Relaxed structures: In0.875Ga0.125As/In0.3125Al0.4375Ga0.25As0.5Sb0.5 on In0.375Al0.625As(001)

Each layer is strained to the substrate's lattice, and an alloy is one quasirandom cell.

Bulk In0.3125Al0.4375Ga0.25As0.5Sb0.5, strained in its (001) plane (7 Al, 8 As, 4 Ga, 5 In and 8 Sb atoms), relaxed in r2SCAN+rVV10:
32
Lattice="8.235 0 0 0 8.235 0 0 0 12.4312" pbc="T T T"
Al 4.103 0.171 0.611
Al 0.002 0.029 0.767
In 4.023 3.983 0.752
Ga 0.117 4.047 0.881
Sb 2.093 0.131 2.298
Sb 6.132 0.134 2.293
As 2.014 3.96 2.406
Sb 6.235 4.028 2.412
In 2.1 6.1 3.862
Al 2.042 2.122 4.001
In 6.084 6.238 4.021
Ga 6.212 2.04 4.095
As 4.081 2 5.39
As 0.054 2.077 5.496
As 4.036 6.249 5.588
Sb 0.031 6.156 5.681
Al 3.987 0.055 6.91
Ga 0.124 0.152 7.022
In 4.094 4.069 7.011
Ga 0.021 3.961 7.11
Sb 6.159 0.117 8.416
As 2.085 0.058 8.5
As 6.24 3.959 8.501
As 1.993 4.072 8.595
Al 2.028 6.199 9.875
Al 2.122 2.043 9.989
In 6.244 6.083 9.984
Al 6.1 2.13 10.089
As 4.083 2.023 11.453
Sb 0.024 2.076 11.592
Sb 4.018 6.231 11.578
Sb 0.14 6.126 11.72

A superlattice of the two layers (10 Al, 36 As, 9 Ga, 29 In and 12 Sb atoms), relaxed in r2SCAN:
96
Lattice="8.235 0 0 0 8.235 0 0 0 37.4096" pbc="T T T"
In 4.089 0.057 0.704
Ga 4.113 4.066 0.742
In 0.031 0.151 0.817
In 8.231 4.015 0.801
As 6.06 4.076 2.244
As 6.148 0.048 2.305
As 2.166 4.058 2.262
As 2.091 0.07 2.376
In 2.071 6.152 3.835
In 6.161 6.166 3.819
In 6.132 2.076 3.916
In 2.098 2.096 3.993
As 4.123 6.177 5.438
As 8.227 6.17 5.417
As 8.201 2.07 5.504
As 4.15 2.063 5.577
In 4.147 4.168 7.083
In 8.203 4.151 7.065
In 4.141 8.188 7.085
In 8.204 8.206 7.071
As 2.056 4.123 8.607
As 2.063 8.232 8.633
As 6.176 4.223 8.712
As 6.163 8.128 8.735
In 2.091 2.075 10.202
In 6.153 2.072 10.197
In 2.085 6.162 10.203
Ga 6.156 6.157 10.208
As 8.139 6.166 11.628
As 0.003 2.058 11.736
As 4.217 6.09 11.739
As 4.126 2.145 11.844
In 8.204 8.193 13.248
Ga 4.145 4.145 13.264
In 8.22 4.148 13.267
In 4.153 8.204 13.301
As 2.16 4.164 14.725
As 6.085 4.136 14.771
As 2.035 8.189 14.812
As 6.208 8.204 14.897
In 2.044 2.079 16.3
In 6.193 2.093 16.382
In 2.065 6.154 16.424
In 6.182 6.126 16.462
As 4.092 1.979 17.894
As 0.028 2.101 17.983
As 4.109 6.227 18.038
As 0.022 6.102 18.077
Al 0.007 0.015 19.312
Al 4.112 0.046 19.355
In 4.052 4.041 19.478
Ga 0.064 4.062 19.504
Sb 2.042 0.094 20.938
Sb 6.192 0.118 20.945
As 1.974 3.977 21.032
Sb 6.252 4.035 21.121
In 2.055 6.087 22.527
Al 2.029 2.118 22.612
In 6.108 6.257 22.705
Ga 6.22 2.017 22.751
As 4.069 1.992 24.017
As 0.064 2.072 24.143
As 4.023 6.244 24.22
Sb 0.03 6.153 24.377
Al 3.981 0.05 25.542
Ga 0.129 0.161 25.68
In 4.092 4.062 25.653
Ga 0.021 3.947 25.767
As 2.091 0.061 27.142
Sb 6.153 0.118 27.052
As 6.24 3.955 27.152
As 1.991 4.07 27.245
Al 2.024 6.207 28.513
Al 2.117 2.038 28.63
In 6.257 6.087 28.63
Al 6.106 2.122 28.732
As 4.081 2.027 30.074
Sb 0.027 2.051 30.246
Sb 4.016 6.241 30.199
Sb 0.151 6.156 30.376
Al 4.103 0.182 31.656
In 4.012 3.988 31.79
Al 0.009 0.035 31.909
Ga 0.137 4.052 31.928
Sb 6.087 0.144 33.381
Sb 2.145 0.15 33.398
Sb 6.234 4.041 33.412
As 2.025 3.955 33.465
In 2.174 6.091 34.924
Al 2.071 2.149 35.104
Ga 6.168 2.099 35.131
In 6.012 6.207 35.06
As 0.012 2.076 36.461
As 4.11 2.18 36.54
Sb 0.019 6.21 36.601
As 4.05 6.066 36.739
